Relaxed structures from a DFT study of an O vacancy near the interface of amorphous HfO2 on amorphous Al2O3

They can include metastable forms and reference structures, such as a clean host or a free molecule. Learned potentials proposed many of the starting structures, and made any amorphous part.

A periodic cell (Al52Hf40O157, charge +2), relaxed in HSE06:
249
Lattice="11 0 0 0 11 0 0 0 23.3476" pbc="T T T"
Al 7.754 5.753 0.031
O 3.075 3.064 0.052
Hf 0.045 6.878 0.054
Hf 4.817 2.354 0.411
O 9.953 2.974 0.509
O 3.714 5.712 0.54
O 7.003 7.22 0.745
Hf 8.198 1.895 0.891
Hf 4.424 10.152 0.984
O 9.923 8.426 1.068
Hf 7.892 9.021 1.133
O 0.852 1.203 1.214
Hf 0.809 10.079 1.25
O 1.283 8.016 1.425
O 4.306 7.989 1.417
O 8.495 0.033 1.549
O 7.681 4.899 1.604
O 4.098 1.113 1.795
Hf 5.289 5.876 1.889
O 6.177 9.909 1.932
O 5.13 3.825 1.987
Hf 10.964 4.075 1.952
O 10.469 5.982 2.004
O 2.652 10.117 2.059
O 6.869 1.755 2.503
Hf 2.32 1.69 2.712
O 1.681 3.624 2.728
Hf 2.85 8.023 2.957
O 0.015 10.03 2.999
Hf 10.622 7.95 3.099
O 8.315 8.965 3.171
O 3.832 6.284 3.262
O 9.579 3.546 3.38
Hf 8.286 5.225 3.457
O 6.545 6.417 3.513
Hf 7.346 10.964 3.477
O 1.369 6.889 3.737
Hf 5.482 2.794 3.792
O 3.685 1.999 4.173
O 9.34 6.837 4.193
O 1.348 1.018 4.316
O 9.056 0.572 4.445
O 7.163 3.908 4.438
O 4.576 4.388 4.649
O 3.364 8.936 4.572
Hf 2.628 5.311 4.739
Hf 7.401 7.94 4.753
O 6.418 9.783 4.864
O 6.626 1.493 5.049
O 10.857 8.773 5.006
Hf 8.611 2.498 5.114
Hf 10.908 10.812 5.125
O 1.933 3.574 5.497
Hf 5.669 5.616 5.812
O 7.677 6.038 5.808
O 5.685 7.623 5.853
Hf 2.62 1.612 6.041
Hf 4.603 9.348 6.026
O 4.219 0.34 6.083
O 9.946 4.944 6.079
O 1.196 5.996 6.123
Hf 10.41 7.094 6.148
O 10.36 2.107 6.172
O 8.586 8.513 6.212
O 3.671 6.052 6.34
O 1.422 10.9 6.588
O 8.062 3.086 6.934
O 4.458 2.869 7.045
Hf 0.595 4.042 6.981
O 9.92 10.581 7.22
Hf 5.669 1.246 7.286
O 0.819 8.153 7.362
Hf 8.384 5.018 7.545
Hf 7.932 9.8 7.542
O 7.739 0.773 7.578
O 6.233 5.041 7.644
O 5.869 10.082 7.679
O 1.661 2.332 7.758
Hf 2.392 6.954 7.755
O 3.622 8.685 7.764
O 9.527 6.811 7.897
Hf 9.475 1.716 8.064
Hf 0.625 9.968 8.267
O 10.063 3.756 8.405
O 1.557 5.177 8.379
O 3.929 0.754 8.653
Hf 4.904 3.981 8.781
O 6.038 2.305 9.029
O 10.998 0.756 9.308
O 4.105 5.882 9.344
O 8.379 9.206 9.326
Hf 4.298 9.86 9.391
Hf 2.259 1.615 9.607
O 8.369 5.402 9.575
O 3.169 3.478 9.711
O 2.135 10.317 9.66
O 2.029 7.233 9.833
Hf 9.438 7.3 9.875
O 10.941 8.732 9.859
O 8.932 2.118 9.981
O 5.812 8.412 9.996
Hf 2.142 5.208 10.315
O 0.768 3.742 10.541
Hf 9.594 3.995 10.533
O 5.833 10.876 10.451
O 5.595 3.929 10.86
Hf 4.634 7.063 10.897
Hf 5.632 1.805 10.959
O 10.549 6.023 10.99
O 3.595 8.832 11.121
Hf 7.273 9.578 11.058
O 3.725 1.448 11.219
Hf 10.212 0.81 11.291
Hf 1.484 8.841 11.267
O 1.308 1.414 11.544
O 8.4 7.849 11.486
O 8.26 0.248 11.762
O 3.216 5.977 11.979
O 6.21 6.431 12.027
O 10.189 2.655 12.123
O 8.271 4.362 12.065
Al 6.548 4.677 12.096
O 0.031 10.095 12.09
Al 0.892 3.13 12.212
Al 2.772 1.182 12.719
O 6.524 2.067 12.739
Al 10.77 6.244 12.754
O 1.124 7.44 12.784
O 0.704 4.758 13.045
Al 7.53 7.292 12.974
O 6.854 9.056 12.978
O 2.171 10.479 13.246
Al 8.164 1.298 13.347
O 2.264 2.871 13.338
O 9.096 6.289 13.532
O 4.329 0.624 13.585
Al 2.753 6.634 13.6
O 9.866 0.704 13.668
O 6.6 4.546 13.876
Al 0.388 10.658 13.867
Al 8.394 4.498 13.982
O 3.586 8.203 13.976
Al 5.677 1.511 14.226
O 8.661 2.769 14.314
Al 3.632 10.034 14.269
O 7.065 0.428 14.533
O 4.396 5.846 14.474
Al 1.55 4.096 14.638
O 6.781 7.299 14.721
Al 6.862 9.662 14.653
O 0.897 1.195 14.897
Al 10.259 2.097 14.912
O 1.96 5.856 15.03
Al 4.918 7.511 15.008
Al 5.39 4.571 15.134
O 10.848 9.617 15.177
O 10.857 3.813 15.285
O 5.211 9.496 15.306
O 5.265 2.746 15.436
O 8.251 9.159 15.62
O 8.435 5.182 15.773
O 3.195 10.91 15.77
Al 8.226 7.284 15.872
Al 2.24 1.395 16.015
O 2.435 3.24 15.961
O 9.999 7.056 16.138
O 9.694 1.207 16.333
Al 9.343 10.412 16.329
Al 10.253 5.166 16.38
Al 0.068 8.431 16.453
O 4.333 7.339 16.67
Al 2.29 6.266 16.766
O 5.879 4.84 16.868
Al 4.421 10.348 17.015
O 1.652 7.932 17.112
Al 5.563 2.404 17.223
Al 7.669 4.627 17.312
O 0.731 5.515 17.295
O 7.354 7.14 17.444
O 5.396 0.728 17.494
O 7.313 2.822 17.45
Al 8.614 1.652 17.625
O 10.386 9.684 17.584
O 8.091 10.983 17.637
O 2.515 1.613 17.727
Al 2.554 3.44 17.764
Al 5.636 7.639 17.793
O 9.586 4.307 17.867
O 3.203 5.204 17.874
O 5.57 9.347 18.041
O 3.004 10.133 18.171
O 4.426 3.203 18.421
Al 4.915 4.995 18.417
Al 2.172 8.71 18.613
Al 6.907 10.307 18.705
O 1.145 3.596 18.911
Al 0.133 5.104 18.951
O 7.633 5.099 19.053
O 5.348 6.586 19.15
Al 10.75 10.406 19.149
Al 2.752 0.597 19.212
O 9.305 2.001 19.207
O 9.767 6.816 19.157
Al 8.02 6.949 19.185
O 7.718 8.853 19.448
O 0.915 0.642 19.509
Al 8.846 3.814 19.542
O 0.718 9.002 19.593
O 1.139 6.29 19.942
O 3.094 8.031 19.929
Al 0.995 2.318 20.097
O 6.897 0.463 20.193
Al 10.942 7.547 20.152
O 2.738 2.107 20.277
O 5.367 4.463 20.282
O 9.558 10.636 20.419
Al 3.953 3.313 20.464
O 10.212 4.468 20.467
O 3.862 10.817 20.464
Al 8.517 1.215 20.679
Al 2.684 6.472 20.797
O 7.955 3.011 20.886
Al 5.758 6.115 20.944
O 7.315 6.981 20.959
Al 7.224 8.725 21.119
Al 3.996 9.091 21.054
Al 5.384 0.378 21.219
O 2.972 4.707 21.2
O 5.691 9.452 21.346
O 5.094 2.314 21.45
Al 6.465 3.517 21.571
O 0.279 2.516 21.721
O 4.389 7.027 21.671
O 10.486 8.064 21.785
Al 9.83 9.757 21.916
Al 10.417 4.099 22.192
O 6.42 5.103 22.412
O 9.015 1.124 22.47
O 1.931 6.851 22.453
O 8.2 9.351 22.459
O 9.44 5.567 22.827
O 3.387 9.191 22.761
O 0.093 10.616 22.767
O 5.228 0.412 23.009
Al 10.817 1.395 22.997
Al 2.592 4.669 22.959
O 6.779 2.709 23.221
Al 3.508 7.406 23.212
O 0.786 4.757 23.325

A periodic cell (Al52Hf40O157, charge +1, net moment 1 μB), relaxed in HSE06:
249
Lattice="11 0 0 0 11 0 0 0 23.3476" pbc="T T T"
O 0.81 4.441 0.123
Hf 0.118 6.519 0.192
Hf 1.452 9.502 0.389
Hf 4.693 2.27 0.524
O 9.774 3.008 0.52
O 3.783 5.321 0.475
O 7.321 7.358 0.461
Hf 4.952 9.591 0.505
Hf 8.216 1.839 0.803
O 1.873 7.54 1.09
Hf 8.299 8.934 1.108
O 4.558 7.626 1.166
O 10.227 8.19 1.213
O 8.691 0.003 1.484
O 7.518 5.012 1.473
O 3.282 9.909 1.605
O 1.198 1.779 1.7
O 6.451 9.765 1.747
Hf 5.383 5.732 1.878
O 5.122 3.737 1.984
O 10.297 5.582 1.993
O 4.354 1.235 2.123
Hf 0.173 3.705 2.136
O 1.055 9.784 2.431
O 7.063 1.737 2.601
Hf 3.027 8.101 2.833
Hf 2.488 0.593 2.893
O 1.711 4.408 3.025
Hf 8.511 5.254 3.197
Hf 10.811 8.27 3.216
O 8.56 9.039 3.184
O 3.979 6.389 3.318
Hf 7.5 10.902 3.341
O 6.727 6.49 3.384
O 9.611 3.463 3.479
Hf 5.288 2.635 3.723
O 1.458 7.219 3.715
O 3.503 1.838 4.236
O 9.486 6.918 4.182
O 7.196 4.039 4.3
O 3.452 9.427 4.259
O 8.994 0.622 4.502
O 1.277 0.896 4.469
O 4.53 4.3 4.588
Hf 2.568 5.286 4.581
Hf 7.464 7.946 4.691
O 6.455 9.837 4.717
O 10.828 9.156 4.983
Hf 8.42 2.58 5.071
O 6.468 1.676 5.208
Hf 10.79 0.131 5.5
O 1.918 3.61 5.593
O 5.612 7.666 5.591
Hf 5.654 5.633 5.665
O 7.647 6.203 5.877
Hf 4.641 9.435 5.884
O 1.22 6.098 6.04
O 4.188 0.371 6.148
Hf 2.625 1.718 6.163
O 10.292 2.129 6.204
O 9.955 5.109 6.176
Hf 10.403 7.204 6.157
O 8.591 8.643 6.184
O 3.725 6.057 6.35
O 1.406 0.059 6.857
O 8.071 3.194 6.942
Hf 0.585 4.159 7.004
O 4.336 2.873 7.061
Hf 5.673 1.303 7.221
O 0.842 8.23 7.338
O 9.891 10.648 7.397
O 6.182 5.045 7.53
Hf 8.341 5.134 7.532
O 7.725 0.831 7.571
Hf 7.92 9.849 7.574
O 5.876 10.119 7.586
Hf 2.466 7 7.67
O 3.632 8.763 7.654
O 1.57 2.475 7.86
O 9.495 6.956 7.91
Hf 9.42 1.825 8.11
O 10.037 3.83 8.447
O 1.478 5.341 8.391
Hf 0.615 9.974 8.387
O 3.861 0.807 8.691
Hf 4.876 4.036 8.714
O 6.011 2.367 8.976
O 4.103 5.909 9.311
Hf 4.249 9.909 9.346
O 10.974 0.819 9.383
O 8.357 9.255 9.374
Hf 2.205 1.675 9.631
O 8.337 5.483 9.576
O 3.151 3.537 9.705
O 2.117 10.343 9.736
O 2.209 7.34 9.874
Hf 9.404 7.351 9.905
O 10.967 8.702 9.936
O 8.867 2.183 10.02
O 5.757 8.449 9.955
Hf 2.157 5.255 10.283
O 5.803 10.923 10.393
Hf 9.57 4.063 10.54
O 0.765 3.814 10.575
O 5.587 3.969 10.828
Hf 5.591 1.863 10.906
Hf 4.534 7.144 10.872
O 10.505 6.061 11.027
Hf 7.203 9.606 11.063
O 3.625 8.956 11.201
Hf 10.165 0.855 11.315
O 3.697 1.526 11.258
Hf 1.51 8.902 11.356
O 8.341 7.885 11.509
O 1.268 1.454 11.582
O 8.208 0.266 11.767
O 3.18 5.974 11.99
O 6.128 6.489 12.023
O 10.155 2.706 12.13
O 8.229 4.425 12.064
Al 6.501 4.746 12.071
O 10.974 10.121 12.106
Al 0.856 3.182 12.233
Al 2.722 1.207 12.728
O 6.456 2.06 12.719
Al 10.731 6.272 12.786
O 1.101 7.45 12.827
Al 7.463 7.32 12.982
O 6.788 9.08 12.995
O 0.625 4.775 13.113
O 2.117 10.448 13.206
Al 8.095 1.307 13.343
O 2.214 2.896 13.369
O 4.237 0.629 13.633
O 9.047 6.331 13.572
Al 2.723 6.601 13.623
O 9.805 0.717 13.668
O 6.566 4.58 13.859
Al 0.322 10.653 13.87
Al 8.354 4.517 13.971
O 3.535 8.184 13.992
Al 5.61 1.52 14.203
Al 3.567 10.007 14.248
O 8.608 2.783 14.305
O 7.001 0.444 14.538
O 4.357 5.849 14.478
Al 1.5 4.068 14.673
O 6.742 7.291 14.74
Al 6.82 9.677 14.668
O 0.843 1.17 14.891
Al 10.197 2.084 14.913
Al 4.883 7.51 15.015
Al 5.37 4.593 15.126
O 1.939 5.814 15.063
O 10.808 9.606 15.199
O 10.817 3.77 15.337
O 5.165 9.485 15.302
O 5.211 2.781 15.392
O 8.221 9.145 15.609
O 8.418 5.168 15.796
O 3.076 10.802 15.762
Al 8.216 7.259 15.869
Al 2.188 1.325 16.016
O 2.394 3.178 15.976
O 9.989 7.029 16.185
O 9.61 1.161 16.314
Al 10.237 5.14 16.425
Al 9.317 10.366 16.354
Al 0.051 8.411 16.473
O 4.34 7.32 16.684
Al 2.254 6.206 16.796
O 5.86 4.859 16.87
Al 4.37 10.275 16.968
Al 5.506 2.375 17.15
O 1.617 7.869 17.11
Al 7.641 4.614 17.326
O 0.729 5.426 17.337
O 5.291 0.709 17.356
O 7.245 2.809 17.369
O 7.393 7.162 17.481
Al 8.497 1.599 17.573
O 10.359 9.645 17.62
O 2.496 1.523 17.72
O 8.022 10.915 17.66
Al 2.544 3.363 17.756
Al 5.655 7.611 17.79
O 9.594 4.328 17.931
O 3.198 5.164 17.899
O 5.545 9.322 18.024
O 2.972 10.014 18.156
O 4.4 3.152 18.389
Al 4.918 4.977 18.428
Al 2.129 8.599 18.633
Al 6.874 10.208 18.751
O 1.203 3.481 18.955
Al 0.167 4.964 19.01
O 9.127 2.012 19.136
O 7.631 5.089 19.064
Al 2.73 0.451 19.179
O 5.404 6.569 19.16
Al 10.733 10.32 19.214
Al 8.002 6.939 19.27
O 0.911 0.564 19.529
O 9.716 6.885 19.48
Al 8.825 3.799 19.581
O 7.573 8.809 19.604
O 0.719 8.932 19.654
O 3.103 7.829 19.847
O 1.115 6.202 19.912
O 6.732 0.363 20.18
Al 1.069 2.224 20.178
O 5.367 4.412 20.226
O 2.822 1.893 20.265
Al 3.999 3.182 20.314
Al 0.013 7.504 20.42
O 3.936 10.543 20.442
O 9.518 10.753 20.389
O 10.274 4.2 20.526
Al 8.312 1.24 20.553
Al 2.695 6.23 20.697
O 7.858 3.006 20.875
Al 5.768 6.031 20.941
Al 4.03 8.794 21.03
O 2.976 4.454 21.058
O 7.337 6.895 21.055
Al 5.242 0.445 21.218
Al 7.313 8.632 21.337
O 5.092 2.253 21.365
Al 6.403 3.456 21.649
O 4.332 6.865 21.633
O 5.679 9.178 21.819
O 0.495 2.367 21.867
O 0.056 7.994 22.13
Al 9.673 10.627 22.13
O 8.608 1.014 22.322
Al 10.409 3.837 22.329
O 6.396 5.059 22.396
O 1.961 6.262 22.36
O 8.492 9.348 22.45
O 3.137 8.877 22.607
O 9.504 5.482 22.711
Al 2.533 4.472 22.835
O 0.213 10.894 22.938
O 5.051 0.395 22.995
Al 1.341 1.525 23.243
O 2.853 2.703 23.185
Al 7.813 5.776 23.199
O 6.62 2.638 23.286
Al 3.35 7.011 23.258

A periodic cell (Al52Hf40O157, charge +1, net moment 1 μB), relaxed in HSE06:
249
Lattice="11 0 0 0 11 0 0 0 23.3476" pbc="T T T"
O 0.76 4.5 0.123
Hf 0.054 6.566 0.197
Hf 4.673 2.261 0.45
O 9.706 3.041 0.518
O 3.758 5.395 0.508
Hf 1.286 9.515 0.488
O 7.251 7.3 0.578
Hf 8.154 1.852 0.791
Hf 4.695 9.92 0.799
O 1.753 7.574 1.148
Hf 8.159 8.955 1.107
O 10.141 8.247 1.181
O 4.49 7.734 1.265
O 8.596 0.016 1.496
O 7.44 4.965 1.545
O 1.083 1.883 1.66
O 4.197 0.896 1.786
O 6.353 9.774 1.844
Hf 5.343 5.741 1.858
O 3.005 9.815 1.891
O 5.017 3.67 1.996
O 10.189 5.62 1.996
Hf 0.088 3.778 2.134
O 0.726 9.997 2.422
O 6.931 1.713 2.567
Hf 2.312 0.669 2.784
Hf 2.967 7.971 2.937
O 1.628 4.426 3.063
Hf 10.696 8.348 3.203
O 8.508 9.05 3.189
Hf 8.445 5.269 3.263
O 3.933 6.264 3.321
Hf 7.449 10.923 3.388
O 9.558 3.486 3.503
O 6.648 6.469 3.453
O 1.304 7.245 3.73
Hf 5.353 2.687 3.782
O 3.573 1.771 4.071
O 9.441 6.942 4.189
O 7.139 3.99 4.333
O 9.009 0.635 4.485
O 1.296 0.928 4.494
O 3.428 9.088 4.478
Hf 2.574 5.201 4.627
O 4.521 4.268 4.666
Hf 7.47 7.941 4.724
O 6.455 9.811 4.775
O 10.784 9.164 5.014
Hf 8.448 2.568 5.109
O 6.525 1.609 5.198
Hf 10.792 0.123 5.504
O 1.938 3.539 5.591
Hf 5.681 5.618 5.693
O 7.698 6.118 5.833
O 5.7 7.642 5.752
Hf 4.657 9.37 5.971
O 4.222 0.344 6.115
Hf 2.65 1.657 6.122
O 1.25 6.044 6.055
Hf 10.451 7.173 6.133
O 10.302 2.115 6.224
O 9.991 5.064 6.159
O 8.591 8.596 6.227
O 3.746 6.041 6.375
O 1.428 0.027 6.838
O 8.079 3.178 6.969
Hf 0.609 4.115 7.021
O 4.375 2.847 7.05
Hf 5.683 1.273 7.246
O 0.875 8.209 7.325
O 9.907 10.634 7.397
Hf 8.381 5.117 7.532
O 7.743 0.818 7.577
O 6.216 5.043 7.554
Hf 7.928 9.834 7.586
Hf 2.486 6.975 7.692
O 3.652 8.735 7.735
O 5.886 10.118 7.661
O 1.615 2.423 7.838
O 9.559 6.915 7.9
Hf 9.435 1.803 8.134
O 1.51 5.301 8.397
Hf 0.636 9.953 8.382
O 10.064 3.81 8.454
O 3.887 0.789 8.688
Hf 4.895 4.022 8.716
O 6.024 2.352 8.991
O 4.119 5.897 9.325
O 10.985 0.806 9.385
O 8.375 9.238 9.377
Hf 4.274 9.904 9.39
Hf 2.227 1.654 9.631
O 8.359 5.479 9.574
O 3.171 3.518 9.706
O 2.127 10.341 9.74
O 2.195 7.311 9.884
Hf 9.418 7.338 9.899
O 10.979 8.698 9.93
O 8.882 2.18 10.034
O 5.78 8.446 9.991
Hf 2.177 5.242 10.299
O 5.822 10.921 10.433
O 0.776 3.811 10.581
Hf 9.584 4.062 10.555
O 5.598 3.968 10.833
Hf 5.602 1.861 10.926
Hf 4.556 7.129 10.887
O 10.512 6.057 11.033
Hf 7.232 9.603 11.079
O 3.626 8.934 11.208
Hf 10.183 0.856 11.328
O 3.708 1.505 11.262
Hf 1.513 8.893 11.36
O 8.363 7.877 11.514
O 1.282 1.456 11.587
O 8.226 0.273 11.777
O 3.196 5.974 12.005
O 6.147 6.484 12.034
O 10.171 2.71 12.144
O 8.238 4.421 12.071
Al 6.511 4.738 12.084
O 10.987 10.121 12.114
Al 0.874 3.183 12.241
Al 2.733 1.213 12.742
O 6.465 2.072 12.735
Al 10.74 6.274 12.791
O 1.107 7.454 12.83
Al 7.48 7.32 12.993
O 6.812 9.083 13.004
O 0.647 4.782 13.113
O 2.127 10.46 13.222
Al 8.105 1.316 13.353
O 2.233 2.907 13.374
O 9.059 6.327 13.572
Al 2.732 6.613 13.634
O 4.247 0.643 13.651
O 9.817 0.727 13.677
O 6.569 4.587 13.87
Al 0.336 10.665 13.882
Al 8.358 4.529 13.987
O 3.535 8.199 14.001
Al 5.619 1.534 14.225
O 8.616 2.794 14.311
Al 3.572 10.021 14.27
O 7.01 0.454 14.546
O 4.361 5.866 14.486
Al 1.506 4.09 14.682
O 6.742 7.306 14.749
Al 6.821 9.688 14.676
O 0.855 1.194 14.891
Al 10.211 2.108 14.914
Al 4.881 7.528 15.028
Al 5.37 4.608 15.139
O 1.938 5.839 15.075
O 10.812 9.628 15.213
O 10.816 3.803 15.339
O 5.164 9.499 15.308
O 5.213 2.798 15.408
O 8.219 9.165 15.624
O 8.405 5.195 15.801
O 3.073 10.824 15.781
Al 8.2 7.288 15.893
Al 2.186 1.351 16.034
O 2.389 3.202 15.988
O 9.972 7.062 16.198
O 9.636 1.199 16.323
Al 9.318 10.402 16.349
Al 10.225 5.171 16.43
Al 0.042 8.438 16.496
O 4.315 7.342 16.692
Al 2.247 6.244 16.811
O 5.842 4.88 16.885
Al 4.351 10.308 16.998
O 1.612 7.91 17.144
Al 5.502 2.402 17.174
Al 7.628 4.653 17.338
O 0.705 5.486 17.347
O 5.297 0.731 17.359
O 7.243 2.843 17.384
O 7.36 7.171 17.494
Al 8.512 1.647 17.57
O 10.342 9.678 17.628
O 8.023 10.966 17.624
O 2.483 1.558 17.74
Al 2.522 3.396 17.774
Al 5.62 7.629 17.812
O 9.562 4.367 17.929
O 3.179 5.181 17.901
O 5.531 9.344 18.034
O 2.959 10.064 18.191
O 4.393 3.176 18.418
Al 4.894 4.993 18.447
Al 2.116 8.651 18.671
Al 6.88 10.246 18.705
O 1.152 3.541 18.942
Al 0.132 5.044 19.022
O 9.138 2.05 19.142
O 7.603 5.125 19.078
Al 2.696 0.507 19.222
O 5.328 6.591 19.178
Al 10.702 10.363 19.22
Al 8 6.972 19.275
O 0.868 0.616 19.531
O 9.723 6.868 19.469
O 7.628 8.861 19.547
Al 8.803 3.837 19.583
O 0.683 8.976 19.665
O 1.115 6.25 19.941
O 3.064 7.921 19.933
O 6.737 0.417 20.111
Al 0.997 2.287 20.161
O 2.748 1.981 20.278
O 5.345 4.446 20.266
Al 3.966 3.217 20.36
Al 10.993 7.542 20.422
O 9.486 10.782 20.4
Al 8.298 1.277 20.544
O 10.243 4.255 20.533
O 3.841 10.645 20.498
Al 2.683 6.309 20.753
O 7.834 3.036 20.872
Al 5.729 6.096 20.968
O 7.279 6.979 21.023
O 2.972 4.53 21.102
Al 3.987 8.9 21.117
Al 5.301 0.364 21.21
Al 7.261 8.719 21.266
O 5.057 2.26 21.4
Al 6.372 3.501 21.635
O 4.319 6.964 21.702
O 5.659 9.343 21.663
O 0.429 2.42 21.858
O 0 8.031 22.132
Al 9.615 10.635 22.138
O 8.553 1.028 22.322
Al 10.351 3.882 22.331
O 6.377 5.11 22.407
O 1.949 6.35 22.412
O 8.422 9.355 22.457
O 9.442 5.507 22.727
O 3.127 9.021 22.747
Al 2.501 4.541 22.865
O 0.175 10.946 22.907
O 5.256 0.425 22.976
Al 1.259 1.582 23.219
O 2.808 2.746 23.187
O 6.601 2.728 23.288
Al 7.775 5.747 23.29
Al 3.341 7.122 23.317

A periodic cell (Al52Hf40O157), relaxed in HSE06:
249
Lattice="11 0 0 0 11 0 0 0 23.3476" pbc="T T T"
Al 7.735 5.684 -0.002
Al 3.297 7.269 0.009
O 0.768 4.583 0.138
Hf 10.976 6.628 0.165
Hf 4.782 2.298 0.444
Hf 1.362 9.79 0.526
O 9.748 2.997 0.575
O 3.731 5.568 0.564
O 7.06 7.224 0.633
Hf 8.213 1.794 0.775
Hf 4.634 10.025 0.945
O 1.691 7.761 1.131
Hf 8.044 8.906 1.122
O 9.934 8.131 1.21
O 4.437 7.868 1.336
O 8.553 10.946 1.477
O 7.42 4.97 1.614
O 1.176 2.099 1.721
Hf 5.369 5.866 1.848
O 4.355 1.026 1.903
O 6.306 9.785 1.94
O 5.053 3.746 1.955
O 10.118 5.618 2.014
Hf 0.081 3.85 2.169
O 3.058 9.941 2.178
O 0.624 10.11 2.387
O 7.024 1.753 2.559
Hf 2.367 0.84 2.79
Hf 2.915 8.004 2.987
O 1.614 4.533 3.105
Hf 10.65 8.448 3.144
O 8.469 9.078 3.212
Hf 8.454 5.295 3.31
O 3.924 6.309 3.335
Hf 7.437 10.938 3.415
O 6.631 6.507 3.502
O 9.573 3.518 3.562
Hf 5.392 2.719 3.708
O 1.208 7.329 3.71
O 3.594 1.855 4.123
O 9.447 6.995 4.19
O 7.124 3.984 4.35
O 9.039 0.633 4.474
O 1.341 0.943 4.505
O 4.558 4.283 4.645
Hf 2.644 5.188 4.642
O 3.397 8.89 4.668
Hf 7.505 7.957 4.756
O 6.476 9.815 4.84
O 10.771 9.197 5.015
O 6.538 1.582 5.143
Hf 8.462 2.56 5.088
Hf 10.824 0.138 5.494
O 1.969 3.539 5.602
Hf 5.737 5.612 5.677
O 7.762 6.078 5.784
O 5.782 7.634 5.861
Hf 4.692 9.34 6.023
O 4.242 0.323 6.113
Hf 2.684 1.661 6.135
O 10.061 5.084 6.136
O 1.328 6.067 6.05
Hf 10.531 7.198 6.084
O 10.33 2.121 6.213
O 8.625 8.581 6.268
O 3.814 5.999 6.423
O 1.454 0.036 6.846
O 8.12 3.189 6.948
O 4.404 2.848 7.031
Hf 0.648 4.132 7.015
Hf 5.711 1.273 7.211
O 0.936 8.225 7.315
O 9.931 10.647 7.401
O 7.772 0.834 7.517
O 6.28 5.039 7.543
Hf 8.444 5.127 7.504
Hf 7.949 9.847 7.579
Hf 2.543 6.972 7.692
O 5.909 10.149 7.712
O 1.632 2.435 7.845
O 3.697 8.728 7.793
O 9.638 6.908 7.878
Hf 9.463 1.809 8.108
O 10.095 3.818 8.44
O 1.527 5.322 8.404
Hf 0.663 9.953 8.371
O 3.892 0.811 8.698
Hf 4.931 4.032 8.679
O 6.044 2.348 8.966
O 4.142 5.895 9.313
O 0.011 0.815 9.383
O 8.399 9.238 9.367
Hf 4.29 9.932 9.412
Hf 2.225 1.664 9.636
O 8.39 5.486 9.55
O 3.212 3.513 9.695
O 2.14 10.347 9.747
O 2.254 7.308 9.916
Hf 9.448 7.334 9.873
O 0.014 8.683 9.918
O 8.903 2.181 10.011
O 5.791 8.454 10.004
Hf 2.211 5.223 10.293
Hf 9.601 4.062 10.535
O 5.838 10.929 10.456
O 0.813 3.784 10.569
O 5.62 3.973 10.806
Hf 5.584 1.873 10.902
Hf 4.542 7.145 10.875
O 10.531 6.041 11.017
Hf 7.25 9.593 11.068
O 3.641 8.957 11.228
Hf 10.191 0.858 11.315
O 3.7 1.5 11.277
Hf 1.528 8.895 11.364
O 8.383 7.864 11.497
O 1.279 1.443 11.603
O 8.238 0.27 11.759
O 8.241 4.415 12.043
O 3.215 5.949 12.004
O 6.148 6.489 12.014
O 10.177 2.716 12.129
Al 6.517 4.749 12.057
O 10.98 10.11 12.1
Al 0.881 3.176 12.24
O 6.446 2.045 12.716
Al 2.725 1.197 12.754
Al 10.749 6.261 12.776
O 1.113 7.441 12.823
Al 7.49 7.312 12.973
O 6.836 9.074 12.994
O 0.659 4.775 13.105
O 2.117 10.434 13.213
Al 8.095 1.297 13.332
O 2.233 2.894 13.381
O 9.066 6.308 13.555
Al 2.734 6.586 13.628
O 4.222 0.624 13.677
O 9.815 0.718 13.658
O 6.572 4.581 13.841
Al 0.325 10.646 13.869
Al 8.36 4.512 13.959
O 3.524 8.176 13.993
Al 5.609 1.512 14.218
O 8.606 2.776 14.286
Al 3.557 9.993 14.273
O 7.006 0.435 14.527
O 4.362 5.854 14.476
Al 1.508 4.065 14.689
O 6.74 7.286 14.727
Al 6.814 9.67 14.668
O 0.847 1.168 14.886
Al 10.2 2.087 14.897
Al 4.877 7.517 15.019
Al 5.373 4.596 15.113
O 1.943 5.814 15.072
O 10.797 9.601 15.195
O 10.806 3.78 15.314
O 5.157 9.471 15.289
O 5.202 2.799 15.369
O 8.21 9.139 15.614
O 8.397 5.166 15.783
O 3.022 10.759 15.789
Al 8.183 7.263 15.882
Al 2.166 1.31 16.049
O 2.374 3.162 15.998
O 9.957 7.041 16.187
O 9.616 1.172 16.298
Al 9.309 10.377 16.337
Al 10.21 5.139 16.416
Al 0.029 8.418 16.488
O 4.298 7.335 16.681
Al 2.236 6.22 16.811
O 5.832 4.844 16.866
Al 4.31 10.29 17.012
Al 5.472 2.396 17.141
O 1.593 7.885 17.151
O 5.246 0.728 17.252
O 7.223 2.793 17.339
Al 7.617 4.585 17.304
O 0.694 5.446 17.32
Al 8.491 1.607 17.55
O 7.318 7.139 17.466
O 10.351 9.679 17.616
O 7.999 10.928 17.594
O 2.454 1.525 17.757
Al 2.518 3.362 17.789
Al 5.591 7.619 17.813
O 9.556 4.286 17.896
O 3.173 5.154 17.885
O 5.514 9.339 18.04
O 2.923 10.059 18.22
O 4.388 3.152 18.412
Al 4.886 4.964 18.439
Al 2.071 8.643 18.681
Al 6.901 10.192 18.711
O 1.147 3.515 18.949
Al 0.118 5.005 18.994
O 7.583 5.052 19.034
O 9.127 1.999 19.117
O 5.295 6.569 19.169
Al 7.973 6.882 19.223
Al 10.682 10.351 19.234
Al 2.661 0.514 19.265
O 9.712 6.694 19.301
O 7.664 8.784 19.496
O 0.834 0.614 19.595
Al 8.812 3.785 19.565
O 0.612 8.92 19.66
O 1.115 6.218 19.898
O 3.029 7.951 19.953
O 6.711 0.413 20.062
Al 0.97 2.307 20.233
O 2.729 2.015 20.297
O 5.332 4.436 20.267
Al 10.898 7.437 20.309
O 9.388 10.707 20.344
Al 3.944 3.239 20.425
Al 8.273 1.244 20.517
O 10.265 4.146 20.546
O 3.792 10.684 20.52
O 7.814 3 20.827
Al 2.649 6.357 20.77
Al 5.676 6.09 20.989
O 7.258 6.914 20.974
O 2.977 4.6 21.144
Al 3.969 8.935 21.124
Al 5.307 0.316 21.218
Al 7.224 8.649 21.196
O 5.058 2.258 21.437
O 5.663 9.372 21.469
Al 6.386 3.495 21.616
O 4.313 7.029 21.721
O 0.536 2.416 21.977
O 10.617 7.75 21.972
Al 9.484 10.496 22.081
O 8.549 0.981 22.285
Al 10.387 3.85 22.394
O 6.331 5.088 22.422
O 1.928 6.481 22.416
O 8.258 9.29 22.469
O 9.375 5.397 22.773
O 3.191 9.121 22.799
O 0.025 10.561 22.777
Al 2.523 4.684 22.919
O 5.299 0.394 23.001
O 2.959 2.946 23.242
Al 1.584 1.713 23.311
O 6.689 2.735 23.272
